Relaxed point defects in RhGaCl6 (Fdd2)

Each is one defect in a periodic cell, named by the atoms that it adds and removes. Nearby atoms may have rearranged, and its site needn't be the most stable one. Unless it was free, the lattice is the bulk crystal's, which may come from another functional.

One Cl vacancy (Cl35Ga6Rh6, charge -1), loosely relaxed in r2SCAN:
47
Lattice="0 -9.9504 0 0 -4.9752 10.4333 -10.6709 -4.9752 0" pbc="T T T"
Cl -8.705 -10.052 0.02
Cl -5.54 -9.922 0.002
Cl -1.949 -4.838 0.038
Cl -5.116 -5 0.061
Cl -9.054 -4.724 0.055
Cl -0.202 -7.329 1.629
Cl -7.159 -12.382 1.761
Rh -7.132 -10.047 1.755
Rh -3.51 -4.909 1.782
Cl -3.42 -2.554 1.848
Rh -10.552 -14.589 1.879
Cl -7.073 -7.67 1.858
Cl -3.577 -7.269 1.861
Cl -10.428 -7.017 2.113
Ga -9.168 -12.856 3.224
Cl -8.81 -10.253 3.354
Cl -5.411 -9.887 3.35
Cl -1.635 -9.875 3.426
Ga -5.328 -7.495 3.44
Cl -5.226 -5.08 3.384
Cl -1.78 -4.726 3.35
Ga -1.655 -12.258 3.47
Cl -7.493 -12.82 5.076
Cl -10.601 -12.521 5.24
Cl -3.305 -12.288 5.219
Cl -3.752 -7.558 5.227
Cl -6.923 -7.446 5.211
Cl -0.142 -12.422 5.307
Rh -8.953 -12.548 6.89
Rh -5.345 -7.494 6.944
Cl -5.402 -15.105 7.038
Rh -1.753 -12.414 6.979
Cl -8.97 -10.19 7.008
Cl -1.711 -4.807 7.008
Cl -8.917 -14.889 7.09
Cl -1.796 -10.064 7.116
Cl -5.29 -9.84 7.081
Cl -7.198 -12.616 8.467
Cl -0.077 -12.57 8.584
Cl -10.538 -12.352 8.608
Cl -3.464 -12.306 8.595
Cl -3.653 -7.574 8.559
Cl -7.039 -7.392 8.553
Ga -7.136 -14.967 8.683
Ga -3.545 -9.943 8.708
Ga -0.012 -5.005 8.753
Cl -1.611 -15.107 10.368

One Ga vacancy (Cl36Ga5Rh6, charge -3), loosely relaxed in r2SCAN:
47
Lattice="0 -9.9504 0 0 -4.9752 10.4333 -10.6709 -4.9752 0" pbc="T T T"
Cl -8.708 -10.015 0.023
Cl -1.961 -4.902 0.024
Cl -1.661 -9.959 0.215
Cl -8.999 -4.964 0.219
Rh -7.11 -9.964 1.724
Rh -3.56 -4.958 1.725
Rh -10.667 -14.926 1.789
Cl -7.156 -12.302 1.793
Cl -7.073 -7.603 1.831
Cl -3.598 -7.318 1.833
Cl -3.512 -2.62 1.79
Cl -10.587 -12.582 1.876
Cl -0.08 -2.344 1.878
Cl -5.399 -9.831 3.334
Cl -5.274 -5.086 3.335
Cl -8.778 -10.073 3.354
Cl -1.731 -10.049 3.446
Ga -5.338 -7.458 3.443
Cl -1.894 -4.849 3.356
Cl -8.94 -14.824 3.453
Ga -8.873 -12.488 3.498
Ga -1.797 -12.388 3.497
Cl -7.223 -12.516 5.161
Cl -0.231 -12.522 5.245
Cl -3.447 -12.355 5.159
Cl -10.438 -12.346 5.247
Cl -3.754 -7.508 5.217
Cl -6.919 -7.414 5.219
Cl -8.75 -10.157 6.95
Cl -1.919 -4.761 6.946
Cl -8.825 -14.856 7.047
Rh -8.842 -12.443 6.952
Rh -1.827 -12.426 6.95
Cl -1.847 -10.014 7.045
Rh -5.336 -7.46 6.958
Cl -5.379 -15.072 7.054
Cl -5.291 -9.799 7.055
Ga -7.16 -14.933 8.644
Cl -7.148 -12.592 8.562
Cl -10.471 -12.449 8.555
Cl -0.198 -12.418 8.554
Cl -3.521 -12.276 8.559
Ga -3.509 -9.934 8.644
Cl -3.641 -7.545 8.566
Cl -7.029 -7.373 8.568
Cl -5.528 -14.889 10.427
Cl -5.14 -9.981 10.425

One Rh vacancy (Cl36Ga6Rh5, charge -3), loosely relaxed in r2SCAN:
47
Lattice="0 -9.9504 0 0 -4.9752 10.4333 -10.6709 -4.9752 0" pbc="T T T"
Cl -8.678 -10.006 0.028
Cl -5.504 -9.864 -0.001
Cl -1.99 -4.92 0.03
Cl -7.093 -12.272 1.817
Rh -7.09 -9.949 1.758
Rh -3.581 -4.98 1.758
Cl -3.576 -2.656 1.818
Cl -10.615 -12.351 1.901
Cl -7.085 -7.591 1.869
Cl -3.591 -7.337 1.867
Cl -0.055 -2.579 1.903
Ga -8.981 -12.607 3.34
Ga -1.689 -12.267 3.343
Cl -5.388 -9.826 3.349
Cl -5.286 -5.096 3.345
Cl -8.725 -14.79 3.398
Cl -8.689 -10.076 3.421
Cl -1.944 -10.084 3.395
Ga -5.338 -7.461 3.449
Cl -1.985 -4.852 3.423
Cl -10.462 -12.435 5.248
Cl -0.203 -12.446 5.247
Cl -3.754 -7.513 5.24
Cl -6.916 -7.411 5.245
Cl -7.27 -12.429 5.26
Cl -3.394 -12.449 5.259
Rh -1.781 -12.454 6.942
Rh -8.883 -12.426 6.942
Cl -8.992 -10.11 6.965
Rh -5.333 -7.463 6.967
Cl -1.676 -4.819 6.965
Cl -5.358 -15.067 7.059
Cl -8.814 -14.794 7.071
Cl -1.851 -10.085 7.068
Cl -5.306 -9.809 7.057
Cl -7.021 -17.285 8.58
Cl -7.175 -12.539 8.577
Cl -0.084 -12.529 8.554
Cl -10.577 -12.349 8.556
Cl -3.49 -12.338 8.576
Cl -3.641 -7.59 8.576
Ga -7.115 -14.895 8.692
Ga -3.548 -9.981 8.69
Ga -10.664 -9.951 8.924
Cl -1.724 -15.055 10.271
Cl -8.932 -9.82 10.272
Cl -5.162 -10.036 10.428

One interstitial Cl atom (Cl37Ga6Rh6, charge +1), loosely relaxed in r2SCAN:
49
Lattice="0 -9.9504 0 0 -4.9752 10.4333 -10.6709 -4.9752 0" pbc="T T T"
Cl -4.998 -5.54 0.049
Cl -9.31 -4.444 0.014
Cl -8.735 -9.976 0.108
Cl -5.564 -9.892 0.107
Cl -7.125 -4.984 0.113
Rh -0.123 -9.823 1.734
Cl -3.558 -2.744 1.725
Cl -0.088 -2.231 1.709
Rh -7.149 -9.944 1.839
Rh -3.515 -5.101 1.761
Cl -7.231 -12.27 1.945
Cl -7.072 -7.619 1.97
Cl -0.107 -7.489 1.967
Cl -3.515 -7.431 2.01
Cl -1.829 -10.065 3.276
Cl -1.801 -4.844 3.285
Ga -1.815 -2.477 3.325
Cl -9.115 -14.762 3.355
Cl -5.183 -5.135 3.39
Ga -8.976 -12.386 3.544
Cl -8.847 -10.029 3.452
Cl -5.455 -9.871 3.46
Ga -5.329 -7.516 3.574
Cl -3.42 -12.367 5.079
Cl -0.215 -2.536 5.08
Cl -7.375 -12.54 5.286
Cl -10.55 -12.373 5.32
Cl -6.936 -7.367 5.307
Cl -3.759 -7.537 5.353
Rh -1.818 -12.431 6.773
Cl -1.782 -10.078 6.872
Cl -1.86 -4.831 6.866
Rh -8.939 -12.437 7.014
Rh -5.379 -7.461 7.039
Cl -5.394 -15.074 7.146
Cl -8.912 -14.772 7.141
Cl -8.984 -10.083 7.087
Cl -5.34 -9.813 7.12
Cl -0.143 -12.546 8.388
Cl -3.493 -12.316 8.391
Ga -3.424 -9.959 8.477
Ga -0.212 -4.955 8.468
Cl -7.107 -17.262 8.61
Cl -7.214 -12.572 8.591
Cl -10.621 -12.242 8.648
Cl -3.709 -7.655 8.686
Ga -7.151 -14.916 8.764
Cl -1.673 -14.857 10.365
Cl -1.977 -10.012 10.378

One interstitial Cl atom (Cl37Ga6Rh6, charge -1), loosely relaxed in r2SCAN:
49
Lattice="0 -9.9504 0 0 -4.9752 10.4333 -10.6709 -4.9752 0" pbc="T T T"
Cl -5.629 -10.108 0.042
Cl -1.579 -9.951 0.018
Cl -8.821 -10.142 0.132
Cl -9.072 -4.887 0.064
Rh -3.477 -4.957 1.605
Cl -3.367 -2.635 1.663
Cl -7.277 -12.463 1.846
Rh -7.104 -10.146 1.795
Rh -0.021 -9.937 1.756
Cl -10.656 -7.3 1.792
Cl -0.012 -7.597 1.926
Cl -3.613 -7.316 1.877
Cl -6.976 -7.787 2.009
Cl -5.219 -10.376 3.052
Cl -5.246 -4.874 3.07
Cl -1.718 -4.852 3.181
Cl -1.73 -10.096 3.344
Cl -9.058 -14.843 3.4
Ga -1.743 -2.519 3.408
Cl -8.724 -10.154 3.504
Ga -8.922 -12.484 3.561
Ga -5.295 -7.217 3.574
Cl -3.29 -12.517 5.205
Cl -3.612 -6.521 5.217
Cl -6.953 -6.268 5.151
Cl -0.127 -2.569 5.152
Cl -10.529 -12.403 5.303
Cl -5.458 -8.789 5.29
Cl -7.367 -12.614 5.353
Rh -5.353 -6.95 6.68
Rh -1.672 -12.499 6.924
Cl -1.862 -10.165 6.938
Rh -8.981 -12.477 7.067
Cl -8.884 -10.138 7.131
Cl -1.606 -4.872 7.054
Cl -9.032 -14.796 7.196
Cl -5.388 -10.703 7.377
Cl -5.335 -14.689 7.458
Cl -3.731 -7.725 8.252
Cl -7.088 -7.325 8.262
Cl -10.624 -17.526 8.513
Ga -3.632 -10.107 8.539
Cl -0.022 -7.33 8.64
Cl -3.15 -12.499 8.716
Ga -10.628 -9.937 8.718
Ga -7.264 -14.972 8.791
Cl -7.471 -12.62 8.843
Cl -1.932 -9.881 10.266
Cl -5.096 -10.013 10.412

One interstitial Ga atom (Cl36Ga7Rh6, charge +3), loosely relaxed in r2SCAN:
49
Lattice="0 -9.9504 0 0 -4.9752 10.4333 -10.6709 -4.9752 0" pbc="T T T"
Ga -5.328 -12.436 0.011
Cl -5.385 -10.01 0.044
Cl -1.599 -10.014 0.043
Cl -9.076 -4.917 0.046
Cl -5.276 -4.919 0.04
Cl -6.986 -12.334 1.627
Cl -3.672 -2.606 1.632
Rh -7.048 -9.989 1.72
Rh -3.621 -4.953 1.723
Cl -10.642 -12.582 1.843
Rh -0.003 -9.953 1.752
Cl -3.601 -7.284 1.847
Cl -0.036 -2.348 1.846
Cl -7.069 -7.657 1.851
Cl -8.806 -10.15 3.259
Cl -1.869 -4.785 3.264
Cl -8.989 -14.762 3.366
Cl -1.69 -10.119 3.366
Cl -5.398 -9.856 3.366
Cl -5.275 -5.075 3.368
Ga -5.335 -7.466 3.465
Ga -9.201 -12.458 3.653
Ga -1.483 -2.474 3.653
Cl -7.429 -12.478 5.182
Cl -3.249 -12.408 5.186
Cl -6.918 -7.473 5.255
Cl -3.75 -7.465 5.254
Cl -0.003 -7.361 5.365
Cl -0.005 -2.597 5.363
Rh -5.334 -7.466 6.945
Cl -8.964 -14.792 7.01
Rh -1.707 -12.474 6.975
Rh -8.968 -12.411 6.972
Cl -1.715 -10.093 7.014
Cl -5.494 -15.075 7.058
Cl -8.951 -10.091 7.078
Cl -5.178 -9.808 7.062
Cl -1.723 -4.843 7.079
Ga -7.268 -14.761 8.518
Cl -7.188 -12.485 8.524
Cl -3.485 -12.398 8.528
Ga -3.408 -10.121 8.527
Cl -0.078 -12.562 8.636
Cl -10.594 -12.323 8.637
Cl -6.95 -7.469 8.657
Cl -3.717 -7.455 8.657
Ga 0 -4.979 8.73
Cl -8.599 -15.002 10.379
Cl -2.069 -9.88 10.383

One interstitial Ga atom (Cl36Ga7Rh6, charge +1), loosely relaxed in r2SCAN:
49
Lattice="0 -9.9504 0 0 -4.9752 10.4333 -10.6709 -4.9752 0" pbc="T T T"
Ga -5.328 -12.436 0.104
Cl -1.589 -10.046 0.059
Cl -9.079 -4.892 0.061
Rh -7.205 -9.874 1.734
Rh -3.475 -5.059 1.738
Rh 0 -9.956 1.784
Cl -7.325 -12.234 1.883
Cl -0.052 -7.61 1.871
Cl -7.117 -7.54 1.859
Cl -3.563 -7.391 1.859
Cl -10.619 -7.325 1.874
Cl -3.349 -2.697 1.893
Cl -8.895 -9.989 3.339
Cl -5.491 -9.823 3.329
Cl -5.191 -5.101 3.331
Cl -1.783 -4.941 3.341
Cl -8.998 -14.755 3.405
Cl -1.672 -10.125 3.408
Ga -5.342 -7.462 3.443
Ga -9.055 -12.382 3.534
Ga -1.614 -2.55 3.54
Cl -3.288 -12.469 5.224
Cl -7.381 -12.416 5.218
Cl -3.75 -7.543 5.21
Cl -6.928 -7.389 5.215
Cl -10.587 -12.316 5.288
Cl -0.083 -2.623 5.293
Rh -5.336 -7.468 6.907
Cl -5.399 -15.066 7.041
Cl -8.909 -14.741 7.003
Rh -1.726 -12.5 6.961
Rh -8.943 -12.386 6.955
Cl -1.76 -10.146 7.007
Cl -5.273 -9.822 7.042
Cl -8.949 -10.059 7.087
Cl -1.721 -4.876 7.093
Cl -7.145 -17.267 8.439
Cl -3.523 -7.623 8.433
Cl -7.21 -12.493 8.514
Cl -3.459 -12.394 8.521
Ga -7.204 -14.827 8.587
Cl -0.081 -12.57 8.621
Cl -10.586 -12.316 8.617
Ga -3.467 -10.062 8.588
Ga -10.667 -9.956 8.734
Cl -8.746 -14.923 10.397
Cl -5.607 -14.637 10.421
Cl -5.07 -10.236 10.421
Cl -1.931 -9.956 10.402

One interstitial Rh atom (Cl36Ga6Rh7, charge +3), loosely relaxed in r2SCAN:
49
Lattice="0 -9.9504 0 0 -4.9752 10.4333 -10.6709 -4.9752 0" pbc="T T T"
Cl -5.386 -10.066 0.019
Cl -5.279 -4.867 0.014
Cl -1.6 -10.013 0.056
Cl -9.076 -4.917 0.055
Cl -6.954 -12.344 1.627
Cl -3.714 -2.592 1.623
Rh -7.043 -10.002 1.714
Rh -3.627 -4.936 1.715
Rh -0.001 -9.953 1.761
Cl -7.069 -7.665 1.825
Cl -3.602 -7.273 1.824
Cl -10.637 -12.583 1.856
Cl -0.04 -2.348 1.856
Cl -8.789 -10.16 3.263
Cl -5.29 -5.078 3.349
Cl -1.885 -4.775 3.264
Cl -8.986 -14.761 3.375
Cl -1.689 -10.12 3.375
Cl -5.383 -9.851 3.352
Ga -5.337 -7.466 3.443
Ga -9.203 -12.462 3.673
Ga -1.473 -2.47 3.673
Cl -7.427 -12.481 5.197
Cl -3.246 -12.403 5.197
Cl -6.917 -7.468 5.243
Cl -3.753 -7.461 5.241
Cl -10.67 -7.581 5.378
Cl -0.005 -7.355 5.379
Rh -5.336 -7.465 6.93
Cl -5.487 -15.072 7.045
Cl -8.964 -14.796 7.015
Rh -1.705 -12.47 6.987
Rh -8.969 -12.415 6.986
Cl -1.705 -10.09 7.013
Cl -5.182 -9.807 7.04
Cl -8.947 -10.095 7.097
Cl -1.729 -4.839 7.098
Ga -7.265 -14.789 8.521
Cl -7.191 -12.506 8.539
Cl -3.483 -12.376 8.538
Ga -3.405 -10.094 8.519
Cl -0.075 -12.558 8.648
Cl -10.6 -12.324 8.647
Cl -6.959 -7.452 8.66
Cl -3.712 -7.484 8.661
Ga -0.003 -4.978 8.741
Cl -8.608 -15.023 10.387
Cl -2.062 -9.863 10.387
Rh -5.337 -7.467 10.385
